Relaxed surfaces of W6Fe6C (Fd-3m)

Miller indices refer to the conventional cell with roughly a = 10.9 Å. A slab's termination, or an adsorbate's site, needn't be the most stable one. Unless it was free, the lattice is the bulk crystal's, which may come from another functional.

A (100) slab (4 C, 24 Fe and 24 W atoms, net moment 60.7 μB), relaxed in r2SCAN with the first 21 atoms held:
52
Lattice="7.7912 0 0 0 7.7912 0 0 0 25.2794" pbc="T T F"
Fe 1.948 1.27 10.604
Fe 1.948 6.521 10.604
W 1.948 3.896 10.895
W 4.325 2.377 11.502
W 7.362 2.377 11.502
C 5.843 3.896 11.502
W 4.325 5.414 11.502
W 7.362 5.414 11.502
W 5.843 0 12.109
Fe 0.677 0 12.4
Fe 3.218 0 12.4
Fe 1.948 1.948 12.879
Fe 1.948 5.843 12.879
Fe 0.677 3.896 13.358
Fe 3.218 3.896 13.358
W 5.843 3.896 13.649
C 5.843 0 14.256
W 4.325 1.518 14.256
W 7.362 1.518 14.256
W 4.325 6.273 14.256
W 7.362 6.273 14.256
Fe 5.843 2.326 7.419
Fe 5.843 5.465 7.419
Fe 4.544 0 7.735
Fe 7.143 0 7.735
W 1.948 0 8.351
C 1.948 3.896 8.591
W 0.459 2.415 8.813
W 3.437 2.415 8.813
W 0.459 5.376 8.813
W 3.437 5.376 8.813
W 5.843 3.896 9.403
Fe 5.843 1.259 9.546
Fe 5.843 6.532 9.546
Fe 3.91 0 10.1
Fe 7.777 0 10.1
W 1.948 0 14.807
Fe 1.948 2.638 15.097
Fe 1.948 5.154 15.097
Fe 3.96 3.896 15.647
Fe 7.727 3.896 15.647
W 5.843 0 16.324
Fe 5.843 2.573 16.361
Fe 5.843 5.218 16.361
W 0.46 1.471 16.848
W 3.436 1.471 16.848
W 0.46 6.32 16.848
W 3.436 6.32 16.848
C 1.948 0 17.122
W 1.948 3.896 17.332
Fe 4.471 3.896 17.989
Fe 7.215 3.896 17.989

A (111) slab (4 C, 24 Fe and 24 W atoms, net moment 59.2 μB), relaxed in r2SCAN with the first 21 atoms held:
52
Lattice="7.7912 0 0 -3.8956 6.7474 0 0 0 26.7022" pbc="T T F"
W 1.948 1.62 10.995
W 0.429 4.25 10.995
W 3.466 4.25 10.995
C 5.843 1.125 11.346
Fe -1.948 4.156 12.418
Fe -3.218 6.356 12.418
Fe -0.677 6.356 12.418
W -0.429 2.001 12.586
W 4.325 2.001 12.586
W 1.948 6.119 12.586
Fe 1.948 3.374 12.971
Fe 1.948 1.125 13.731
Fe 0 4.498 13.731
Fe 3.896 4.498 13.731
Fe -1.948 5.623 14.492
W 4.325 0.248 14.877
W 7.362 0.248 14.877
W 5.843 2.878 14.877
Fe 0.677 2.64 15.045
Fe 3.218 2.64 15.045
Fe 1.948 4.841 15.045
Fe 3.921 0.015 7.28
Fe 7.765 0.015 7.28
Fe 5.843 3.344 7.28
Fe 5.843 1.125 8.043
Fe 1.948 0.334 8.564
Fe -0.684 4.893 8.564
Fe 4.58 4.893 8.564
W 0.357 2.455 8.675
W 3.539 2.455 8.675
W 1.948 5.211 8.675
C 1.948 3.374 9.748
W 4.339 0.256 10.1
W 7.348 0.256 10.1
W 5.843 2.862 10.1
Fe -1.948 5.623 10.504
C 5.843 1.125 16.119
W 1.948 0.677 16.434
W -0.388 4.722 16.434
W 4.284 4.722 16.434
Fe 1.948 3.374 17.028
W -0.442 1.994 17.391
W 4.338 1.994 17.391
W 1.948 6.133 17.391
C -1.948 5.623 17.566
W -1.948 3.864 18.672
W -3.471 6.502 18.672
W -0.425 6.502 18.672
Fe 1.948 1.915 18.99
Fe 0.685 4.103 18.99
Fe 3.211 4.103 18.99
Fe 5.843 1.125 19.336

A (110) slab (6 C, 36 Fe and 36 W atoms, net moment 89 μB), relaxed in r2SCAN with the first 26 atoms held:
78
Lattice="7.7912 0 0 0 11.0184 0 0 0 25.1564" pbc="T T F"
Fe 1.948 5.03 11.266
Fe 5.843 5.988 11.266
W 4.325 1.377 11.514
W 7.362 1.377 11.514
W 0.429 9.641 11.514
W 3.466 9.641 11.514
Fe 1.948 2.755 11.943
Fe 5.843 8.264 11.943
W 4.325 4.132 12.372
W 7.362 4.132 12.372
W 0.429 6.886 12.372
W 3.466 6.886 12.372
Fe 1.948 0.479 12.62
Fe 5.843 10.539 12.62
Fe 0 0 13.891
Fe 3.896 0 13.891
W 5.843 1.984 13.891
Fe 0.677 2.276 13.891
Fe 3.218 2.276 13.891
C 5.843 4.132 13.891
W 1.948 4.739 13.891
W 5.843 6.279 13.891
C 1.948 6.886 13.891
Fe 4.573 8.743 13.891
Fe 7.114 8.743 13.891
W 1.948 9.034 13.891
Fe 1.948 0.365 7.299
Fe 5.843 10.654 7.299
Fe 1.948 2.659 7.802
Fe 5.843 8.36 7.802
W 4.413 3.969 7.877
W 7.273 3.969 7.877
W 0.518 7.049 7.877
W 3.378 7.049 7.877
W 4.32 1.341 8.55
W 7.366 1.341 8.55
Fe 1.948 4.96 8.499
Fe 5.843 6.058 8.499
W 0.425 9.677 8.55
W 3.471 9.677 8.55
W 1.948 0.817 9.968
C 5.843 1.348 10.029
Fe 0.724 3.232 9.979
Fe 3.172 3.232 9.979
W 5.843 3.511 10.016
Fe 0 5.509 9.961
Fe 3.896 5.509 9.961
W 1.948 7.508 10.016
Fe 4.62 7.787 9.979
Fe 7.067 7.787 9.979
C 1.948 9.67 10.029
W 5.843 10.201 9.968
Fe 1.948 0.492 15.124
Fe 5.843 10.527 15.124
W 4.325 4.161 15.405
W 7.362 4.161 15.405
W 0.429 6.858 15.405
W 3.467 6.858 15.405
Fe 1.948 2.785 15.894
Fe 5.843 8.233 15.894
W 4.277 1.381 16.242
W 7.409 1.381 16.242
W 0.382 9.638 16.242
W 3.514 9.638 16.242
Fe 1.948 4.996 16.675
Fe 5.843 6.023 16.675
W 1.948 0.599 17.518
W 5.843 3.484 17.489
W 1.948 7.534 17.489
W 5.843 10.419 17.518
C 5.843 1.444 17.683
C 1.948 9.575 17.683
Fe 0.701 3.129 17.918
Fe 3.194 3.129 17.918
Fe 0 5.509 17.949
Fe 3.896 5.509 17.949
Fe 4.597 7.889 17.918
Fe 7.09 7.889 17.918
